Relaxed structures: R-3c Ba3W2O9(01-12) on Fm-3m Rb2PbCl6(110)

1 cell of Ba3W2O9(01-12) on 1 of Rb2PbCl6(110), with [01-1-1] along [1-10]; the film is strained by +0.4% and −3.6% in the plane and +2.6% along its normal. The learned potential PET-MAD placed the film on the substrate, for up to three pairs of terminations. DFT then relaxed up to 6 Å on each side of the interface, with the rest of the substrate held and the rest of the film rigid, and the same atoms of each slab alone.

The interface (24 Ba, 42 Cl, 72 O, 7 Pb, 14 Rb and 16 W atoms), relaxed in r2SCAN+rVV10:
175
Lattice="7.1708 0 0 0 10.141 0 0 0 64" pbc="T T F"
Cl 5.288 0.001 7.579
Cl 1.875 10.137 7.582
Pb 7.167 -0.001 9.232
Cl 0 2.538 9.336
Cl 7.161 7.599 9.338
Rb 3.583 2.333 9.525
Rb 3.583 7.805 9.521
Cl 5.423 0.001 11.124
Cl 1.818 5.074 11.07
Cl 5.345 5.066 11.065
Cl 1.743 10.139 11.123
Cl 3.578 2.534 12.927
Rb 7.17 2.511 12.905
Pb 3.586 5.071 12.904
Rb 0.001 7.626 12.905
Cl 3.59 7.607 12.926
Cl 1.791 0 14.697
Cl 5.379 0 14.697
Cl 1.794 5.071 14.694
Cl 5.377 5.071 14.694
Pb 0 0 16.488
Cl 0 2.533 16.488
Rb 3.585 2.535 16.488
Cl 0 7.608 16.488
Rb 3.585 7.606 16.488
Cl 1.791 0 18.28
Cl 5.379 0 18.28
Cl 1.794 5.071 18.282
Cl 5.377 5.071 18.282
Rb 0 2.535 20.074
Cl 3.585 2.537 20.074
Pb 3.585 5.071 20.074
Rb 0 7.606 20.074
Cl 3.585 7.604 20.074
Cl 1.791 0 21.868
Cl 5.379 0 21.868
Cl 1.794 5.071 21.865
Cl 5.377 5.071 21.865
Pb 0 0 23.659
Cl 0 2.533 23.659
Rb 3.585 2.535 23.659
Cl 0 7.608 23.659
Rb 3.585 7.606 23.659
Cl 1.791 0 25.45
Cl 5.379 0 25.45
Cl 1.794 5.071 25.453
Cl 5.377 5.071 25.453
Rb 0.007 2.53 27.115
Cl 3.622 7.659 27.082
Rb 7.114 7.566 27.163
Cl 3.574 2.599 27.254
Pb 3.587 5.161 27.26
Cl 5.39 5.176 29.06
Cl 1.832 5.251 29.08
Cl 1.643 9.62 29.06
Cl 5.33 9.792 29.329
Cl 0.221 2.502 30.389
Rb 3.699 2.463 30.499
Pb 0.073 0.038 30.976
Rb 3.72 7.576 31.54
Cl 7.107 7.792 31.883
Cl 2.247 0.194 32.301
Cl 5.456 0.702 32.674
O 4.186 8.34 34.257
O 0.648 1.468 34.449
O 3.002 5.834 35.137
O 6.607 4.041 35.21
Ba 6.668 9.166 35.312
Ba 3.096 0.743 35.415
W 3.586 7.42 35.676
W 0.015 2.464 35.782
O 1.973 8.292 35.943
O 5.568 1.604 36.053
O 5.403 6.79 36.201
O 1.848 3.112 36.285
Ba 0.854 5.703 37.046
O 4.389 8.992 36.979
O 0.833 0.903 37.108
Ba 4.44 4.191 37.061
O 3.373 6.762 37.714
O 6.981 3.147 37.791
O 6.824 8.309 37.917
O 3.268 1.601 38.004
W 5.204 7.517 38.17
W 1.653 2.401 38.253
Ba 5.741 0.767 38.819
O 2.144 4.056 38.827
O 5.711 5.879 38.775
Ba 2.123 9.134 38.779
O 4.58 8.315 39.661
O 1.016 1.627 39.75
O 4.728 3.255 39.943
O 1.137 6.687 39.939
O 3.584 0.809 40.801
Ba 0.012 4.093 40.807
Ba 3.6 5.844 40.808
O 0.001 9.128 40.798
W 4.081 2.435 41.418
W 0.494 7.503 41.419
O 2.485 3.252 41.678
O 6.068 6.686 41.678
O 5.955 1.696 41.835
O 2.365 8.242 41.836
Ba 1.358 0.673 42.602
O 4.941 3.912 42.6
O 1.358 6.024 42.605
Ba 4.941 9.265 42.605
O 3.931 1.697 43.373
O 0.345 8.241 43.37
O 0.228 3.255 43.53
O 3.816 6.687 43.524
W 5.805 2.434 43.788
W 2.219 7.502 43.787
O 6.304 0.811 44.409
Ba 2.701 4.092 44.401
Ba 6.286 5.844 44.399
O 2.711 9.128 44.405
O 5.158 3.235 45.273
O 1.572 6.706 45.277
O 1.696 1.634 45.501
O 5.282 8.304 45.501
Ba 4.154 0.774 46.377
O 0.556 4.058 46.368
O 4.139 5.88 46.37
Ba 0.567 9.163 46.376
W 1.048 2.433 46.988
W 4.636 7.506 46.987
O 6.623 1.615 47.247
O 3.04 8.322 47.247
O 2.92 3.171 47.405
O 6.51 6.766 47.404
O 1.913 0.954 48.174
Ba 5.496 4.195 48.174
Ba 1.913 5.743 48.171
O 5.496 8.983 48.169
O 0.9 3.17 48.939
O 4.486 6.767 48.942
O 4.371 1.617 49.093
O 0.783 8.326 49.099
W 2.774 2.431 49.356
W 6.36 7.505 49.358
Ba 6.841 0.774 49.968
O 3.266 4.057 49.974
O 6.858 5.882 49.978
Ba 3.256 9.162 49.97
O 2.127 1.636 50.846
O 5.713 8.306 50.842
O 5.867 3.221 51.083
O 2.281 6.722 51.086
O 4.74 0.798 52.015
Ba 1.144 4.076 51.995
Ba 4.729 5.868 51.997
O 1.155 9.145 52.013
W 5.233 2.455 52.585
W 1.646 7.491 52.587
O 3.612 3.253 52.823
O 0.026 6.691 52.826
O 7.067 1.722 53.073
O 3.48 8.221 53.074
O 6.056 3.958 53.725
O 2.472 5.984 53.729
Ba 2.423 0.63 53.803
Ba 6.006 9.314 53.804
O 5.024 1.773 54.574
O 1.439 8.171 54.572
O 1.316 3.267 54.823
O 4.904 6.68 54.824
W 6.853 2.426 55.078
W 3.268 7.517 55.078
Ba 3.78 4.114 55.379
Ba 0.194 5.83 55.382
O 0.264 0.837 55.612
O 3.844 9.108 55.611
O 6.232 3.473 56.403
O 2.647 6.473 56.406

The strained slab of R-3c Ba3W2O9(01-12) alone (24 Ba, 72 O and 16 W atoms), relaxed in r2SCAN+rVV10:
112
Lattice="7.1708 0 0 0 10.141 0 0 0 35.84" pbc="T T F"
O 0.652 1.438 6.895
O 4.238 8.53 6.895
O 6.631 4.043 7.679
O 3.043 5.926 7.676
Ba 3.111 0.768 7.927
Ba 6.696 9.199 7.927
W 0.044 2.466 8.234
W 3.628 7.501 8.232
O 5.591 1.614 8.521
O 2.006 8.355 8.52
O 1.859 3.12 8.748
O 5.443 6.847 8.747
Ba 4.468 4.237 9.533
Ba 0.883 5.732 9.538
O 0.844 0.924 9.588
O 4.431 9.044 9.588
O 6.996 3.166 10.257
O 3.409 6.802 10.254
O 3.276 1.636 10.488
O 6.861 8.329 10.487
W 1.654 2.43 10.736
W 5.237 7.538 10.735
Ba 5.744 0.804 11.329
O 2.154 4.083 11.305
O 5.736 5.884 11.303
Ba 2.158 9.164 11.329
O 1.03 1.656 12.238
O 4.614 8.311 12.237
O 4.753 3.264 12.47
O 1.167 6.699 12.473
O 3.612 0.824 13.332
Ba 0.04 4.108 13.338
Ba 3.627 5.859 13.339
O 0.029 9.143 13.33
W 4.109 2.45 13.949
W 0.521 7.518 13.95
O 2.512 3.266 14.209
O 6.096 6.7 14.209
O 5.982 1.71 14.366
O 2.393 8.257 14.367
Ba 1.386 0.687 15.133
O 4.969 3.927 15.131
O 1.386 6.039 15.136
Ba 4.969 9.28 15.136
O 3.959 1.712 15.904
O 0.373 8.255 15.901
O 0.256 3.27 16.061
O 3.844 6.702 16.055
W 5.833 2.449 16.32
W 2.247 7.516 16.318
O 6.331 0.826 16.94
Ba 2.729 4.107 16.932
Ba 6.314 5.859 16.93
O 2.739 9.143 16.936
O 5.186 3.25 17.804
O 1.6 6.721 17.808
O 1.724 1.648 18.032
O 5.31 8.319 18.032
Ba 4.182 0.788 18.908
O 0.583 4.072 18.899
O 4.167 5.894 18.902
Ba 0.594 9.178 18.907
W 1.076 2.447 19.519
W 4.663 7.521 19.518
O 6.651 1.63 19.778
O 3.067 8.337 19.778
O 2.948 3.186 19.936
O 6.537 6.781 19.935
O 1.94 0.969 20.706
Ba 5.524 4.209 20.705
Ba 1.941 5.758 20.702
O 5.524 8.997 20.7
O 0.928 3.185 21.47
O 4.514 6.782 21.473
O 4.399 1.631 21.624
O 0.811 8.341 21.63
W 2.801 2.446 21.887
W 6.388 7.519 21.889
Ba 6.869 0.788 22.499
O 3.294 4.072 22.505
O 6.886 5.896 22.509
Ba 3.284 9.177 22.501
O 2.155 1.651 23.377
O 5.741 8.32 23.373
O 5.895 3.236 23.614
O 2.309 6.737 23.617
O 4.768 0.813 24.546
Ba 1.172 4.091 24.527
Ba 4.757 5.882 24.528
O 1.183 9.16 24.544
W 5.261 2.469 25.116
W 1.674 7.505 25.118
O 3.64 3.268 25.354
O 0.053 6.705 25.357
O 7.095 1.737 25.604
O 3.508 8.236 25.605
Ba 2.451 0.644 26.334
O 6.083 3.973 26.256
O 2.5 5.998 26.26
Ba 6.034 9.329 26.335
O 5.052 1.788 27.105
O 1.466 8.186 27.104
O 1.343 3.281 27.354
O 4.932 6.695 27.355
W 6.881 2.441 27.609
W 3.296 7.532 27.609
Ba 3.808 4.128 27.91
Ba 0.221 5.845 27.913
O 0.292 0.851 28.143
O 3.872 9.123 28.142
O 6.26 3.488 28.934
O 2.675 6.487 28.937
